Relaxed point defects in CdMgSn2As4 (I-4)

Each is one defect in a periodic cell, named by the atoms that it adds and removes. Nearby atoms may have rearranged, and its site needn't be the most stable one. Unless it was free, the lattice is the bulk crystal's, which may come from another functional.

One interstitial Cd atom (As24Cd7Mg6Sn12, charge +2), relaxed in r2SCAN:
49
Lattice="3.0571 -9.1712 -5.9878 3.0571 9.1712 -5.9878 9.1712 -3.0571 5.9878" pbc="T T T"
Mg 6.116 -3.056 -9.021
Sn 8.978 -0.038 -8.99
Mg 6.072 3.038 -9.004
As 7.552 -1.554 -7.459
As 4.595 1.52 -7.506
As 4.681 -4.55 -7.444
Sn 6.058 6.02 -6.112
Sn 6.165 -6.109 -5.977
Cd 9.156 -3.055 -5.971
Cd 3.092 -3.039 -5.957
Sn 6.079 0.01 -5.985
Cd 3.065 3.071 -5.994
Cd 9.105 3.165 -5.936
Cd 3.112 9.047 -5.938
Sn 12.208 -0.012 -5.849
As 4.555 -7.585 -4.524
As 13.711 -4.608 -4.461
As 7.644 1.497 -4.502
As 4.603 4.606 -4.48
As 7.65 -4.607 -4.447
As 4.61 -1.494 -4.444
As 10.673 -1.536 -4.422
Cd 9.166 -9.177 -3.125
Mg 9.209 -6.023 -2.959
Sn 12.219 -3.056 -2.97
Sn 6.135 -3.042 -3.011
Mg 3.084 0.004 -2.988
Mg 9.145 0.012 -2.99
Sn 6.13 3.045 -3.038
Mg 9.138 6.039 -3.019
As 4.574 -4.594 -1.6
As 1.545 -1.55 -1.57
As 10.707 -10.65 -1.496
As 7.612 -7.706 -1.507
As 10.712 -4.56 -1.461
As 7.677 -1.552 -1.508
As 10.686 1.534 -1.541
As 4.58 1.56 -1.53
As 7.614 4.586 -1.53
Cd 6.126 0.011 -0.082
Sn 9.218 3.129 -0.11
Sn 9.196 -3.034 0.008
As 10.697 -7.629 1.523
As 7.678 -4.544 1.501
As 4.432 -1.602 1.494
As 10.737 -1.553 1.515
As 7.786 1.627 1.541
Sn 9.154 -6.117 2.969
Sn 9.351 0.042 3.018
